Relaxed structures from a DFT study of interstitial H near the interface of pseudomorphic Si0.5Ge0.5 on Si(001)

They can include metastable forms and reference structures, such as a clean host or a free molecule. Learned potentials proposed many of the starting structures, and made any amorphous part.

A periodic cell (Ge60HSi180, charge +1), relaxed in r2SCAN:
241
Lattice="12.174 0 0 0 12.174 0 0 0 33.1968" pbc="T T T"
Ge 7.911 0.591 0.687
Si 11.59 1.816 0.673
Si 3.045 3.018 0.727
Si 6.675 4.262 0.669
Ge 10.347 5.468 0.665
Ge 1.833 6.662 0.708
Si 5.467 7.959 0.683
Ge 9.12 9.156 0.697
Ge 0.632 10.304 0.693
Si 4.269 11.567 0.722
Ge 6.077 6.106 2.047
Ge 0.033 0.017 2.098
Si 3.653 1.203 2.105
Ge 7.254 2.449 2.101
Ge 10.998 3.626 2.096
Si 2.414 4.812 2.105
Ge 9.788 7.313 2.125
Si 1.225 8.485 2.111
Si 4.894 9.755 2.088
Si 8.485 10.955 2.116
Si 1.865 0.61 3.506
Si 5.448 1.785 3.503
Ge 9.128 3.041 3.513
Si 0.628 4.255 3.515
Ge 4.23 5.474 3.487
Ge 7.9 6.726 3.517
Si 11.637 7.874 3.512
Ge 3.055 9.13 3.488
Si 6.686 10.352 3.496
Ge 10.33 11.545 3.486
Ge 1.227 2.425 4.936
Ge 4.864 3.615 4.921
Si 0.024 6.06 4.882
Si 3.646 7.297 4.892
Si 7.289 8.558 4.888
Ge 10.995 9.697 4.895
Si 2.453 10.979 4.872
Si 6.085 12.163 4.878
Ge 9.75 1.203 4.958
Ge 8.5 4.873 4.955
Si 4.263 11.549 6.225
Si 7.881 0.585 6.281
Si 3.047 3.062 6.348
Si 6.678 4.223 6.332
Ge 10.393 5.477 6.339
Ge 1.844 6.658 6.303
Ge 5.475 7.894 6.275
Ge 9.126 9.082 6.309
Ge 0.645 10.415 6.324
Si 11.58 1.815 6.366
Si 7.337 2.41 7.644
Ge 3.612 1.161 7.667
Si 10.993 3.628 7.714
Si 2.453 4.846 7.743
Ge 6.095 6.052 7.746
Si 9.726 7.279 7.748
Ge 1.2 8.521 7.727
Ge 4.852 9.764 7.687
Ge 8.564 10.979 7.71
Si 0.011 0.039 7.774
Si 5.594 1.548 8.908
Ge 9.143 3.011 9.082
Si 4.22 5.529 9.126
Si 7.929 6.696 9.114
Ge 6.714 10.335 9.127
Si 10.387 11.547 9.132
Si 1.818 0.625 9.161
Ge 0.619 4.252 9.153
Ge 11.526 7.909 9.174
Ge 3.023 9.18 9.164
H 5.039 2.766 9.759
Ge 9.75 1.179 10.544
Ge 8.526 4.878 10.502
Si 10.917 9.757 10.548
Si 2.393 11.009 10.535
Si 1.259 2.433 10.558
Si 0.03 6.088 10.559
Ge 3.642 7.319 10.594
Ge 7.322 8.486 10.565
Ge 6.13 12.173 10.605
Si 4.732 3.954 10.765
Ge 10.372 5.499 11.945
Ge 0.58 10.375 11.936
Si 7.954 0.631 12.008
Ge 11.607 1.813 11.968
Si 2.981 3.069 12.025
Ge 6.72 4.263 12.003
Si 1.807 6.658 11.97
Si 5.491 7.907 11.969
Si 9.127 9.191 11.954
Ge 4.197 11.614 11.953
Ge 1.211 8.502 13.344
Ge 4.886 9.745 13.347
Si 3.652 1.267 13.368
Si 7.329 2.42 13.389
Ge 10.956 3.662 13.405
Si 2.402 4.892 13.403
Ge 6.057 6.122 13.438
Ge 9.692 7.351 13.362
Si 8.561 10.987 13.357
Si 12.159 12.162 13.386
Ge 1.823 0.624 14.746
Ge 5.48 1.842 14.788
Si 9.102 3.07 14.779
Si 0.611 4.289 14.783
Si 4.211 5.466 14.804
Si 7.917 6.687 14.803
Ge 11.537 7.958 14.804
Ge 3.059 9.089 14.792
Ge 6.735 10.393 14.771
Si 10.356 11.569 14.757
Si 6.084 0.012 16.199
Ge 9.724 1.226 16.16
Ge 1.217 2.474 16.194
Si 4.862 3.683 16.182
Si 8.514 4.874 16.166
Ge 12.172 6.087 16.205
Si 3.652 7.267 16.201
Ge 7.315 8.513 16.199
Si 10.941 9.797 16.187
Ge 2.441 10.96 16.203
Si 6.692 4.279 17.538
Si 7.89 0.611 17.566
Si 11.552 1.839 17.576
Si 3.074 3.064 17.573
Si 10.313 5.468 17.566
Si 1.843 6.706 17.585
Si 5.455 7.904 17.569
Si 9.155 9.155 17.574
Si 0.579 10.362 17.57
Si 4.286 11.577 17.576
Si 12.166 0.014 18.929
Si 3.661 1.229 18.926
Si 7.296 2.451 18.91
Si 10.941 3.658 18.931
Si 2.443 4.877 18.936
Si 6.088 6.09 18.924
Si 9.742 7.311 18.919
Si 1.21 8.535 18.923
Si 4.867 9.739 18.925
Si 8.515 10.967 18.929
Si 1.827 0.619 20.279
Si 5.482 1.839 20.286
Si 9.118 3.048 20.285
Si 0.605 4.266 20.28
Si 4.267 5.483 20.292
Si 7.914 6.706 20.279
Si 11.566 7.911 20.284
Si 3.037 9.144 20.282
Si 6.693 10.346 20.286
Si 10.341 11.576 20.287
Si 6.087 0.005 21.639
Si 9.731 1.224 21.647
Si 1.215 2.441 21.64
Si 8.519 4.878 21.641
Si 0.002 6.089 21.645
Si 3.651 7.314 21.641
Si 7.304 8.525 21.646
Si 10.953 9.742 21.638
Si 2.432 10.967 21.642
Si 4.872 3.658 21.651
Si 7.91 0.609 23.004
Si 11.562 1.831 23
Si 3.041 3.048 23.001
Si 6.698 4.267 23.006
Si 10.348 5.48 23
Si 1.828 6.7 23.001
Si 5.477 7.918 23.002
Si 9.131 9.132 23.003
Si 0.605 10.353 22.998
Si 4.26 11.572 22.999
Si 12.17 0.004 24.359
Si 3.651 1.222 24.359
Si 7.305 2.437 24.361
Si 10.956 3.656 24.361
Si 2.435 4.873 24.36
Si 6.086 6.091 24.363
Si 9.74 7.306 24.361
Si 1.215 8.527 24.358
Si 4.869 9.745 24.358
Si 8.521 10.957 24.362
Si 1.824 0.613 25.716
Si 5.478 1.828 25.717
Si 9.132 3.042 25.721
Si 0.608 4.266 25.719
Si 4.261 5.478 25.72
Si 7.915 6.695 25.721
Si 11.565 7.916 25.72
Si 3.043 9.134 25.714
Si 6.694 10.347 25.719
Si 10.346 11.567 25.721
Si 6.086 0 27.075
Si 9.74 1.217 27.082
Si 1.219 2.44 27.076
Si 4.872 3.651 27.078
Si 8.522 4.867 27.08
Si 0 6.091 27.081
Si 3.649 7.305 27.073
Si 7.304 8.521 27.078
Si 10.955 9.741 27.081
Si 2.435 10.96 27.072
Si 7.909 0.607 28.436
Si 11.57 1.826 28.437
Si 3.046 3.045 28.436
Si 6.697 4.254 28.44
Si 10.348 5.476 28.439
Si 1.828 6.699 28.438
Si 5.476 7.905 28.43
Si 9.127 9.131 28.439
Si 0.613 10.352 28.432
Si 4.26 11.565 28.432
Si 0.013 0.002 29.796
Si 3.652 1.216 29.794
Si 7.3 2.426 29.803
Si 10.961 3.648 29.798
Si 2.441 4.872 29.795
Si 6.082 6.08 29.793
Si 9.732 7.301 29.795
Si 1.22 8.53 29.793
Si 4.87 9.733 29.782
Si 8.52 10.959 29.799
Si 11.563 7.915 31.141
Si 6.686 10.345 31.148
Si 10.358 11.57 31.145
Si 1.838 0.603 31.166
Si 5.467 1.824 31.163
Si 9.133 3.034 31.153
Si 0.621 4.25 31.151
Si 4.262 5.476 31.165
Si 7.901 6.692 31.154
Si 3.052 9.129 31.151
Si 9.768 1.218 32.514
Si 1.238 2.432 32.527
Si 4.848 3.644 32.533
Si 8.489 4.851 32.501
Si 0.007 6.086 32.479
Si 3.67 7.313 32.515
Si 7.281 8.519 32.507
Si 10.959 9.743 32.492
Si 2.476 10.953 32.521
Si 6.058 12.16 32.51

A periodic cell (Ge60HSi180, net moment 1 μB), relaxed in r2SCAN:
241
Lattice="12.174 0 0 0 12.174 0 0 0 33.1968" pbc="T T T"
Ge 7.905 0.613 0.698
Si 11.589 1.827 0.678
Si 3.042 3.034 0.74
Si 6.671 4.278 0.683
Ge 10.341 5.483 0.673
Ge 1.831 6.682 0.726
Si 5.462 7.977 0.699
Ge 9.11 9.177 0.705
Ge 0.621 10.318 0.704
Si 4.265 11.586 0.737
Ge 0.015 0.026 2.112
Si 3.65 1.223 2.123
Ge 7.244 2.466 2.121
Ge 10.997 3.639 2.097
Si 2.41 4.829 2.12
Ge 6.071 6.123 2.063
Ge 9.775 7.332 2.128
Si 1.225 8.51 2.131
Si 4.888 9.777 2.106
Si 8.478 10.981 2.128
Si 1.852 0.617 3.507
Si 5.437 1.816 3.535
Ge 9.133 3.05 3.516
Si 0.62 4.266 3.521
Ge 4.227 5.486 3.506
Ge 7.898 6.741 3.53
Si 11.623 7.894 3.513
Ge 3.053 9.163 3.518
Si 6.681 10.388 3.51
Ge 10.311 11.57 3.515
Si 6.073 0.018 4.91
Ge 1.211 2.424 4.928
Si 0.006 6.08 4.878
Si 3.643 7.318 4.905
Si 7.293 8.59 4.886
Ge 10.99 9.714 4.908
Si 2.463 11.022 4.912
Ge 9.712 1.225 5
Ge 4.85 3.645 4.968
Ge 8.497 4.875 4.954
Si 7.836 0.641 6.341
Ge 10.387 5.488 6.343
Ge 1.815 6.696 6.297
Ge 5.474 7.959 6.271
Ge 9.121 9.107 6.325
Ge 0.639 10.439 6.335
Si 4.257 11.63 6.289
Si 11.568 1.827 6.372
Si 2.997 3.073 6.357
Si 6.693 4.256 6.357
Si 7.239 2.442 7.735
Si 10.973 3.634 7.724
Si 2.371 4.868 7.708
Ge 6.144 6.138 7.713
Ge 1.205 8.549 7.736
Ge 4.847 9.809 7.703
Ge 8.544 11.004 7.727
Si 0.001 0.053 7.785
Ge 3.648 1.252 7.758
Si 9.73 7.295 7.757
H 4.757 3.93 8.056
Si 4.332 5.184 8.944
Ge 9.12 3.013 9.078
Si 7.946 6.715 9.136
Si 10.38 11.553 9.142
Si 1.822 0.608 9.159
Si 5.478 1.87 9.179
Ge 0.599 4.239 9.166
Ge 11.539 7.907 9.179
Ge 3.055 9.116 9.175
Ge 6.705 10.36 9.153
Ge 8.51 4.869 10.517
Ge 3.698 7.18 10.526
Si 2.415 10.979 10.534
Ge 6.114 0.051 10.573
Ge 9.736 1.184 10.553
Si 1.268 2.411 10.572
Si 4.845 3.605 10.625
Si 0.03 6.079 10.57
Ge 7.324 8.502 10.576
Si 10.918 9.755 10.55
Ge 10.365 5.491 11.945
Si 1.85 6.619 11.94
Si 5.489 7.857 11.946
Ge 0.594 10.358 11.929
Ge 4.224 11.59 11.946
Si 7.936 0.613 12.008
Ge 11.607 1.803 11.967
Si 3.037 3.035 11.991
Ge 6.684 4.224 11.989
Si 9.134 9.187 11.963
Ge 1.235 8.474 13.321
Ge 4.883 9.709 13.326
Si 3.649 1.239 13.362
Si 7.344 2.412 13.387
Ge 10.96 3.652 13.406
Si 2.429 4.847 13.374
Ge 6.069 6.086 13.423
Ge 9.694 7.34 13.365
Si 8.566 10.982 13.36
Si 12.163 12.148 13.383
Ge 1.829 0.601 14.746
Ge 5.485 1.823 14.775
Si 9.11 3.053 14.782
Si 0.634 4.27 14.764
Si 4.22 5.446 14.791
Si 7.917 6.667 14.796
Ge 11.555 7.936 14.789
Ge 3.067 9.065 14.785
Ge 6.735 10.366 14.757
Si 10.364 11.552 14.757
Ge 9.735 1.211 16.162
Ge 1.223 2.459 16.188
Si 4.868 3.664 16.174
Si 8.521 4.859 16.164
Ge 0.011 6.065 16.194
Si 3.658 7.243 16.195
Ge 7.32 8.495 16.193
Si 10.954 9.777 16.18
Ge 2.445 10.938 16.199
Si 6.086 12.166 16.187
Si 6.696 4.263 17.532
Si 7.894 0.592 17.558
Si 11.561 1.826 17.576
Si 3.08 3.049 17.567
Si 10.324 5.454 17.559
Si 1.849 6.69 17.581
Si 5.459 7.888 17.563
Si 9.162 9.138 17.566
Si 0.585 10.344 17.569
Si 4.292 11.561 17.57
Si -0.001 0.001 18.928
Si 3.666 1.215 18.922
Si 7.3 2.435 18.904
Si 10.947 3.646 18.93
Si 2.448 4.862 18.934
Si 6.092 6.075 18.92
Si 9.749 7.297 18.914
Si 1.215 8.519 18.923
Si 4.872 9.725 18.921
Si 8.522 10.953 18.923
Si 1.832 0.608 20.278
Si 5.486 1.828 20.283
Si 9.121 3.037 20.281
Si 0.61 4.256 20.28
Si 4.271 5.473 20.291
Si 7.918 6.695 20.275
Si 11.569 7.901 20.283
Si 3.041 9.133 20.282
Si 6.699 10.335 20.282
Si 10.345 11.567 20.285
Si 9.735 1.216 21.646
Si 1.218 2.432 21.641
Si 4.875 3.649 21.649
Si 8.522 4.869 21.639
Si 0.005 6.08 21.646
Si 3.655 7.305 21.64
Si 7.308 8.515 21.644
Si 10.956 9.734 21.638
Si 2.436 10.958 21.643
Si 6.091 12.169 21.637
Si 7.912 0.604 23.004
Si 11.564 1.827 23.001
Si 3.043 3.043 23.002
Si 6.7 4.262 23.006
Si 10.349 5.475 23.001
Si 1.83 6.696 23.003
Si 5.48 7.913 23.002
Si 9.133 9.127 23.003
Si 0.607 10.349 22.999
Si 4.263 11.567 23
Si 12.171 0.001 24.361
Si 3.653 1.219 24.361
Si 7.307 2.434 24.363
Si 10.958 3.652 24.364
Si 2.436 4.87 24.363
Si 6.088 6.088 24.365
Si 9.741 7.302 24.363
Si 1.217 8.524 24.36
Si 4.871 9.741 24.359
Si 8.523 10.954 24.364
Si 1.825 0.614 25.719
Si 5.479 1.829 25.72
Si 9.132 3.043 25.724
Si 0.609 4.268 25.723
Si 4.261 5.479 25.723
Si 7.915 6.696 25.724
Si 11.566 7.917 25.724
Si 3.043 9.135 25.718
Si 6.695 10.347 25.722
Si 10.346 11.567 25.725
Si 6.086 0.002 27.079
Si 9.74 1.22 27.088
Si 1.219 2.442 27.081
Si 4.872 3.653 27.083
Si 8.522 4.868 27.085
Si 0 6.093 27.086
Si 3.649 7.308 27.078
Si 7.303 8.522 27.083
Si 10.955 9.743 27.086
Si 2.435 10.963 27.076
Si 7.908 0.613 28.442
Si 11.57 1.833 28.443
Si 3.045 3.052 28.442
Si 6.696 4.261 28.446
Si 10.347 5.482 28.444
Si 1.827 6.706 28.445
Si 5.474 7.912 28.437
Si 9.125 9.137 28.446
Si 0.611 10.358 28.438
Si 4.259 11.571 28.437
Si 0.011 0.01 29.803
Si 3.651 1.224 29.8
Si 7.298 2.433 29.81
Si 10.96 3.658 29.806
Si 2.44 4.88 29.804
Si 6.079 6.088 29.801
Si 9.729 7.307 29.803
Si 1.218 8.538 29.802
Si 4.866 9.741 29.79
Si 8.517 10.966 29.806
Si 11.559 7.925 31.148
Si 1.837 0.613 31.173
Si 5.464 1.836 31.172
Si 9.13 3.046 31.16
Si 0.62 4.263 31.162
Si 4.259 5.488 31.177
Si 7.896 6.704 31.163
Si 3.048 9.142 31.163
Si 6.681 10.357 31.155
Si 10.354 11.582 31.153
Si 6.054 -0.001 32.52
Si 9.764 1.232 32.522
Si 1.238 2.442 32.535
Si 4.846 3.656 32.545
Si 8.483 4.863 32.509
Si 0.005 6.1 32.492
Si 3.667 7.327 32.529
Si 7.274 8.533 32.516
Si 10.952 9.753 32.499
Si 2.471 10.968 32.536

A periodic cell (Ge60HSi180, charge -1), relaxed in r2SCAN:
241
Lattice="12.174 0 0 0 12.174 0 0 0 33.1968" pbc="T T T"
Ge 7.905 0.595 0.703
Si 11.586 1.816 0.688
Si 3.041 3.02 0.743
Si 6.671 4.263 0.683
Ge 10.341 5.466 0.678
Ge 1.83 6.665 0.725
Si 5.461 7.961 0.696
Ge 9.116 9.158 0.707
Ge 0.624 10.309 0.711
Si 4.266 11.572 0.734
Ge 0.021 0.018 2.123
Si 3.649 1.206 2.123
Ge 7.245 2.452 2.12
Ge 10.991 3.625 2.113
Si 2.41 4.814 2.124
Ge 6.065 6.106 2.061
Ge 9.777 7.311 2.135
Si 1.223 8.492 2.129
Si 4.891 9.762 2.1
Si 8.483 10.957 2.129
Si 1.858 0.612 3.525
Si 5.439 1.791 3.529
Ge 9.12 3.04 3.533
Si 0.621 4.255 3.531
Ge 4.225 5.471 3.513
Ge 7.888 6.728 3.531
Si 11.627 7.873 3.519
Ge 3.054 9.146 3.506
Si 6.686 10.357 3.508
Ge 10.314 11.554 3.517
Si 0.019 6.066 4.893
Si 3.643 7.31 4.901
Si 7.28 8.561 4.904
Ge 10.986 9.691 4.906
Si 2.463 10.994 4.904
Si 6.087 12.163 4.893
Ge 9.72 1.209 5.001
Ge 1.221 2.426 4.953
Ge 4.847 3.613 4.961
Ge 8.479 4.873 4.967
Si 7.842 0.615 6.334
Ge 10.377 5.482 6.339
Ge 1.849 6.656 6.307
Ge 5.47 7.895 6.296
Ge 9.116 9.091 6.328
Ge 0.637 10.409 6.329
Si 4.277 11.578 6.258
Si 11.57 1.817 6.382
Si 3.025 3.045 6.389
Si 6.677 4.213 6.366
Ge 3.659 1.174 7.727
Si 7.251 2.406 7.732
Si 10.951 3.633 7.719
Ge 1.202 8.518 7.735
Ge 4.848 9.771 7.701
Ge 8.542 10.988 7.73
Si 12.161 0.019 7.776
Si 2.442 4.853 7.757
Ge 6.073 6.046 7.766
Si 9.715 7.28 7.761
Si 1.817 0.561 9.118
Si 5.464 1.853 9.146
Ge 9.116 3.005 9.092
Ge 0.565 4.298 9.125
Si 7.92 6.687 9.128
Si 10.364 11.566 9.149
Si 4.232 5.433 9.158
Ge 11.52 7.918 9.182
Ge 3.032 9.145 9.183
Ge 6.692 10.366 9.153
H 2.872 2.983 9.441
Si 1.583 2.534 10.343
Si 4.805 3.626 10.537
Ge 8.526 4.871 10.526
Si 10.915 9.769 10.55
Si 2.396 10.987 10.539
Ge 6.121 0.068 10.577
Ge 9.794 1.207 10.58
Si 0.016 6.097 10.569
Ge 3.668 7.259 10.579
Ge 7.314 8.496 10.564
Ge 11.779 1.863 11.853
Ge 6.664 4.214 11.932
Ge 0.579 10.377 11.946
Ge 4.214 11.618 11.946
Si 7.961 0.631 11.997
Si 3.09 3.07 12.047
Ge 10.377 5.484 11.961
Si 1.825 6.634 11.963
Si 5.494 7.884 11.97
Si 9.127 9.187 11.955
Si 12.147 0.03 13.348
Ge 1.216 8.486 13.33
Ge 4.887 9.736 13.33
Si 8.566 10.989 13.35
Si 3.655 1.252 13.387
Si 7.346 2.432 13.368
Ge 10.984 3.61 13.373
Si 2.434 4.867 13.4
Ge 6.068 6.069 13.401
Ge 9.693 7.342 13.361
Ge 1.814 0.607 14.739
Si 10.373 11.567 14.738
Ge 5.504 1.828 14.777
Si 9.121 3.067 14.76
Si 0.621 4.277 14.76
Si 4.226 5.467 14.8
Si 7.908 6.667 14.784
Ge 11.544 7.949 14.797
Ge 3.064 9.08 14.782
Ge 6.738 10.384 14.758
Ge 9.732 1.221 16.146
Si 6.098 0.004 16.195
Ge 1.224 2.467 16.182
Si 4.873 3.671 16.169
Si 8.524 4.862 16.153
Ge 0.007 6.071 16.191
Si 3.665 7.262 16.196
Ge 7.319 8.499 16.183
Si 10.948 9.794 16.175
Ge 2.441 10.95 16.195
Si 6.7 4.272 17.528
Si 7.904 0.602 17.56
Si 11.559 1.833 17.566
Si 3.081 3.057 17.561
Si 10.321 5.461 17.556
Si 1.85 6.699 17.574
Si 5.464 7.902 17.566
Si 9.16 9.145 17.561
Si 0.583 10.352 17.566
Si 4.291 11.571 17.566
Si 12.172 0.009 18.923
Si 3.667 1.223 18.919
Si 7.303 2.443 18.902
Si 10.946 3.65 18.924
Si 2.449 4.869 18.928
Si 6.093 6.082 18.917
Si 9.747 7.303 18.911
Si 1.214 8.525 18.919
Si 4.873 9.737 18.921
Si 8.524 10.958 18.922
Si 1.832 0.613 20.274
Si 5.487 1.833 20.28
Si 9.122 3.043 20.28
Si 0.61 4.26 20.274
Si 4.271 5.478 20.287
Si 7.918 6.7 20.274
Si 11.569 7.904 20.28
Si 3.041 9.138 20.278
Si 6.7 10.343 20.282
Si 10.348 11.569 20.284
Si 6.091 0.001 21.637
Si 9.735 1.219 21.644
Si 1.218 2.436 21.637
Si 4.875 3.653 21.647
Si 8.523 4.873 21.638
Si 0.005 6.082 21.642
Si 3.655 7.309 21.638
Si 7.308 8.519 21.643
Si 10.958 9.736 21.636
Si 2.436 10.962 21.64
Si 7.913 0.606 23.004
Si 11.565 1.827 22.998
Si 3.044 3.045 22.999
Si 6.7 4.263 23.004
Si 10.35 5.476 23
Si 1.83 6.696 23
Si 5.48 7.914 23.001
Si 9.134 9.128 23.001
Si 0.608 10.349 22.997
Si 4.264 11.569 22.997
Si 12.172 0 24.36
Si 3.652 1.219 24.359
Si 7.307 2.434 24.363
Si 10.958 3.652 24.362
Si 2.437 4.87 24.361
Si 6.088 6.088 24.364
Si 9.742 7.302 24.362
Si 1.217 8.523 24.359
Si 4.871 9.741 24.358
Si 8.523 10.953 24.363
Si 1.825 0.611 25.718
Si 5.479 1.825 25.72
Si 9.133 3.04 25.724
Si 0.61 4.264 25.721
Si 4.262 5.476 25.722
Si 7.916 6.693 25.723
Si 11.566 7.914 25.723
Si 3.044 9.131 25.717
Si 6.695 10.344 25.721
Si 10.347 11.564 25.723
Si 9.74 1.215 27.087
Si 1.219 2.438 27.081
Si 4.872 3.649 27.083
Si 8.523 4.865 27.085
Si 0 6.088 27.086
Si 3.649 7.303 27.077
Si 7.304 8.518 27.083
Si 10.955 9.739 27.085
Si 2.435 10.958 27.076
Si 6.086 12.172 27.079
Si 7.908 0.606 28.442
Si 11.57 1.825 28.443
Si 3.045 3.044 28.442
Si 6.697 4.254 28.446
Si 10.348 5.475 28.445
Si 1.827 6.698 28.445
Si 5.475 7.905 28.437
Si 9.126 9.13 28.446
Si 0.612 10.351 28.439
Si 4.258 11.564 28.438
Si 0.011 0.002 29.804
Si 3.65 1.216 29.802
Si 7.298 2.425 29.81
Si 10.96 3.648 29.806
Si 2.439 4.871 29.804
Si 6.079 6.079 29.802
Si 9.73 7.3 29.804
Si 1.218 8.529 29.801
Si 4.867 9.732 29.791
Si 8.518 10.958 29.807
Si 1.836 0.604 31.176
Si 5.465 1.825 31.172
Si 9.13 3.033 31.162
Si 0.619 4.251 31.163
Si 4.259 5.476 31.176
Si 7.898 6.692 31.163
Si 11.561 7.915 31.151
Si 3.048 9.132 31.162
Si 6.683 10.346 31.157
Si 10.354 11.571 31.155
Si 9.764 1.218 32.527
Si 1.234 2.432 32.541
Si 4.844 3.644 32.545
Si 8.484 4.85 32.511
Si 0.003 6.086 32.494
Si 3.665 7.315 32.527
Si 7.276 8.52 32.518
Si 10.956 9.743 32.502
Si 2.47 10.955 32.535
Si 6.055 12.163 32.52
